Relaxed structures from a DFT study of CCHCCHC adsorbed on Ru(0001) precovered with 9.8 O per nm²

They can include metastable forms and reference structures, such as a clean host or a free molecule. Learned potentials proposed many of the starting structures, and made any amorphous part.

A slab (C5H2O10Ru64), relaxed in rev-vdW-DF2 with the first 32 atoms held:
81
Lattice="10.8425 0 0 -5.4212 9.3898 0 0 0 22.5" pbc="T T F"
Ru 0 1.565 6
Ru 2.711 1.565 6
Ru 5.421 1.565 6
Ru 8.132 1.565 6
Ru -1.355 3.912 6
Ru 1.355 3.912 6
Ru 4.066 3.912 6
Ru 6.777 3.912 6
Ru -2.711 6.26 6
Ru 0 6.26 6
Ru 2.711 6.26 6
Ru 5.421 6.26 6
Ru -4.066 8.607 6
Ru -1.355 8.607 6
Ru 1.355 8.607 6
Ru 4.066 8.607 6
Ru 1.355 0.783 8.138
Ru 4.066 0.783 8.138
Ru 6.777 0.783 8.138
Ru 9.487 0.783 8.138
Ru 0 3.13 8.138
Ru 2.711 3.13 8.138
Ru 5.421 3.13 8.138
Ru 8.132 3.13 8.138
Ru -1.355 5.477 8.138
Ru 1.355 5.477 8.138
Ru 4.066 5.477 8.138
Ru 6.777 5.477 8.138
Ru -2.711 7.825 8.138
Ru 0 7.825 8.138
Ru 2.711 7.825 8.138
Ru 5.421 7.825 8.138
Ru 2.718 1.55 10.24
Ru -0.003 1.558 10.242
Ru 2.708 6.231 10.24
Ru 5.44 6.239 10.219
Ru 4.052 8.654 10.247
Ru 5.393 1.556 10.258
Ru 8.158 1.559 10.315
Ru -1.37 3.929 10.274
Ru 1.345 3.907 10.284
Ru 4.07 3.911 10.269
Ru 6.772 3.937 10.273
Ru -2.721 6.239 10.278
Ru -0.03 6.279 10.273
Ru -4.039 8.639 10.256
Ru -1.35 8.626 10.262
Ru 1.321 8.627 10.272
Ru 5.442 7.854 12.248
Ru 2.748 7.77 12.329
Ru 1.345 0.791 12.412
Ru -0.01 3.105 12.427
Ru 5.427 3.148 12.416
Ru 2.707 3.236 12.423
Ru 1.428 5.409 12.407
Ru 3.974 5.457 12.438
Ru -2.729 7.849 12.415
Ru 4.044 0.805 12.478
Ru 6.787 0.801 12.503
Ru 8.132 3.151 12.524
Ru -1.339 5.464 12.502
Ru 0.02 7.831 12.543
Ru 9.499 0.686 12.62
Ru 6.694 5.523 12.564
O 2.669 1.649 13.639
O 0.074 1.553 13.722
O 5.371 1.631 13.684
O 8.121 1.585 13.748
O -1.286 3.902 13.712
O 6.701 3.924 13.728
O 0.106 6.189 13.677
O -2.734 6.334 13.7
C 5.212 6.418 13.681
O -1.437 8.626 13.701
C 1.489 8.582 13.666
O 2.696 4.711 13.822
C 3.869 8.451 14.059
C 5.095 7.673 14.364
C 2.55 8.096 14.489
H 5.859 8.058 15.048
H 2.395 7.287 15.215

A slab (C5H2O10Ru64), relaxed in rev-vdW-DF2 with the first 32 atoms held:
81
Lattice="10.8425 0 0 -5.4212 9.3898 0 0 0 22.5" pbc="T T F"
Ru 0 1.565 6
Ru 2.711 1.565 6
Ru 5.421 1.565 6
Ru 8.132 1.565 6
Ru -1.355 3.912 6
Ru 1.355 3.912 6
Ru 4.066 3.912 6
Ru 6.777 3.912 6
Ru -2.711 6.26 6
Ru 0 6.26 6
Ru 2.711 6.26 6
Ru 5.421 6.26 6
Ru -4.066 8.607 6
Ru -1.355 8.607 6
Ru 1.355 8.607 6
Ru 4.066 8.607 6
Ru 1.355 0.783 8.138
Ru 4.066 0.783 8.138
Ru 6.777 0.783 8.138
Ru 9.487 0.783 8.138
Ru 0 3.13 8.138
Ru 2.711 3.13 8.138
Ru 5.421 3.13 8.138
Ru 8.132 3.13 8.138
Ru -1.355 5.477 8.138
Ru 1.355 5.477 8.138
Ru 4.066 5.477 8.138
Ru 6.777 5.477 8.138
Ru -2.711 7.825 8.138
Ru 0 7.825 8.138
Ru 2.711 7.825 8.138
Ru 5.421 7.825 8.138
Ru 4.092 3.896 10.224
Ru 5.434 6.219 10.231
Ru -4.028 8.628 10.23
Ru 4.047 8.669 10.238
Ru -0.028 1.584 10.256
Ru 2.707 1.572 10.286
Ru 5.427 1.584 10.257
Ru 8.146 1.555 10.307
Ru -1.345 3.918 10.302
Ru 1.33 3.893 10.255
Ru 6.755 3.928 10.3
Ru -2.722 6.235 10.275
Ru 2.707 6.228 10.277
Ru -0.024 6.264 10.251
Ru -1.347 8.61 10.283
Ru 1.332 8.643 10.259
Ru 5.412 7.855 12.225
Ru 2.75 7.759 12.324
Ru 1.431 0.733 12.427
Ru 3.975 0.735 12.444
Ru 2.722 3.17 12.393
Ru 1.36 5.476 12.393
Ru 4.054 5.513 12.414
Ru -2.695 7.934 12.432
Ru 6.757 0.792 12.496
Ru 0.02 3.094 12.502
Ru 5.393 3.141 12.494
Ru 8.124 3.142 12.517
Ru -1.362 5.519 12.515
Ru 0.035 7.815 12.46
Ru 9.478 0.707 12.617
Ru 6.734 5.554 12.601
O 0.122 1.486 13.712
O 5.294 1.524 13.682
O -1.337 3.918 13.703
O 1.416 3.924 13.66
O 4 3.946 13.681
O 6.752 3.923 13.736
O 0.061 6.283 13.703
O -2.695 6.422 13.716
C 5.239 6.474 13.701
C 1.434 8.575 13.662
O 8.095 1.582 13.755
O -2.731 9.388 13.829
C 3.833 8.486 14.047
C 5.082 7.74 14.35
C 2.516 8.116 14.48
H 5.85 8.17 15.004
H 2.377 7.314 15.215

A slab (C5H2O10Ru64), relaxed in rev-vdW-DF2 with the first 32 atoms held:
81
Lattice="10.8425 0 0 -5.4212 9.3898 0 0 0 22.5" pbc="T T F"
Ru 0 1.565 6
Ru 2.711 1.565 6
Ru 5.421 1.565 6
Ru 8.132 1.565 6
Ru -1.355 3.912 6
Ru 1.355 3.912 6
Ru 4.066 3.912 6
Ru 6.777 3.912 6
Ru -2.711 6.26 6
Ru 0 6.26 6
Ru 2.711 6.26 6
Ru 5.421 6.26 6
Ru -4.066 8.607 6
Ru -1.355 8.607 6
Ru 1.355 8.607 6
Ru 4.066 8.607 6
Ru 1.355 0.783 8.138
Ru 4.066 0.783 8.138
Ru 6.777 0.783 8.138
Ru 9.487 0.783 8.138
Ru 0 3.13 8.138
Ru 2.711 3.13 8.138
Ru 5.421 3.13 8.138
Ru 8.132 3.13 8.138
Ru -1.355 5.477 8.138
Ru 1.355 5.477 8.138
Ru 4.066 5.477 8.138
Ru 6.777 5.477 8.138
Ru -2.711 7.825 8.138
Ru 0 7.825 8.138
Ru 2.711 7.825 8.138
Ru 5.421 7.825 8.138
Ru 4.057 3.898 10.226
Ru 5.422 6.223 10.234
Ru -1.346 8.61 10.246
Ru 4.046 8.66 10.242
Ru -0.013 1.574 10.255
Ru 2.705 1.582 10.256
Ru 5.407 1.568 10.304
Ru 8.152 1.573 10.279
Ru -1.369 3.916 10.297
Ru 1.36 3.9 10.273
Ru 6.778 3.922 10.277
Ru 2.704 6.231 10.272
Ru -2.721 6.251 10.274
Ru -0.016 6.285 10.278
Ru -4.036 8.635 10.258
Ru 1.327 8.62 10.251
Ru 5.435 7.866 12.244
Ru 2.748 7.762 12.331
Ru 1.338 0.756 12.417
Ru 4.081 0.785 12.403
Ru 6.788 0.826 12.439
Ru 5.419 3.132 12.437
Ru 1.371 5.486 12.397
Ru 4.057 5.512 12.428
Ru -2.727 7.848 12.418
Ru -0.008 3.112 12.521
Ru 8.108 3.131 12.51
Ru 2.741 3.151 12.464
Ru -1.368 5.493 12.533
Ru 0.029 7.861 12.525
Ru 9.495 0.703 12.626
Ru 6.733 5.56 12.603
O 2.74 1.525 13.641
O -1.368 3.909 13.723
O 4.081 3.936 13.684
O 6.722 3.881 13.72
O 1.405 3.969 13.667
O 0.086 6.265 13.704
C 5.238 6.47 13.712
O -1.394 8.665 13.681
C 1.475 8.657 13.653
O 0.069 1.501 13.757
O 8.066 1.584 13.752
O -2.724 6.374 13.756
C 3.85 8.49 14.056
C 5.089 7.732 14.37
C 2.526 8.158 14.486
H 5.847 8.148 15.042
H 2.353 7.373 15.232

A slab (O10Ru64), relaxed in rev-vdW-DF2 with the first 32 atoms held:
74
Lattice="10.8425 0 0 -5.4212 9.3898 0 0 0 22.5" pbc="T T F"
Ru 0 1.565 6
Ru 2.711 1.565 6
Ru 5.421 1.565 6
Ru 8.132 1.565 6
Ru -1.355 3.912 6
Ru 1.355 3.912 6
Ru 4.066 3.912 6
Ru 6.777 3.912 6
Ru -2.711 6.26 6
Ru 0 6.26 6
Ru 2.711 6.26 6
Ru 5.421 6.26 6
Ru -4.066 8.607 6
Ru -1.355 8.607 6
Ru 1.355 8.607 6
Ru 4.066 8.607 6
Ru 1.355 0.783 8.138
Ru 4.066 0.783 8.138
Ru 6.777 0.783 8.138
Ru 9.487 0.783 8.138
Ru 0 3.13 8.138
Ru 2.711 3.13 8.138
Ru 5.421 3.13 8.138
Ru 8.132 3.13 8.138
Ru -1.355 5.477 8.138
Ru 1.355 5.477 8.138
Ru 4.066 5.477 8.138
Ru 6.777 5.477 8.138
Ru -2.711 7.825 8.138
Ru 0 7.825 8.138
Ru 2.711 7.825 8.138
Ru 5.421 7.825 8.138
Ru 2.715 1.549 10.241
Ru 0.005 1.551 10.244
Ru 5.403 1.551 10.261
Ru 8.135 1.567 10.264
Ru -1.369 3.931 10.293
Ru 1.348 3.914 10.298
Ru 4.067 3.915 10.258
Ru 6.775 3.925 10.264
Ru -2.71 6.247 10.271
Ru -0.02 6.268 10.259
Ru 2.712 6.256 10.258
Ru 5.432 6.267 10.251
Ru -4.072 8.62 10.284
Ru -1.354 8.626 10.257
Ru 1.345 8.606 10.293
Ru 4.069 8.61 10.266
Ru 5.403 7.811 12.314
Ru 2.743 7.858 12.316
Ru 6.796 0.735 12.414
Ru 9.495 0.706 12.421
Ru 1.349 0.777 12.403
Ru -0.019 3.132 12.429
Ru 2.717 3.239 12.424
Ru 5.434 3.162 12.405
Ru 1.46 5.453 12.431
Ru 4.005 5.458 12.358
Ru 6.695 5.505 12.435
Ru -2.755 7.84 12.416
Ru 0.044 7.834 12.416
Ru 4.061 0.79 12.463
Ru 8.136 3.146 12.535
Ru -1.326 5.463 12.51
O 0.008 1.494 13.645
O 2.677 1.638 13.628
O 5.447 1.577 13.632
O -1.357 8.586 13.649
O 8.14 1.426 13.671
O -1.283 3.903 13.736
O 6.665 3.983 13.701
O -2.818 6.319 13.655
O 0.147 6.291 13.655
O 2.788 4.742 13.802
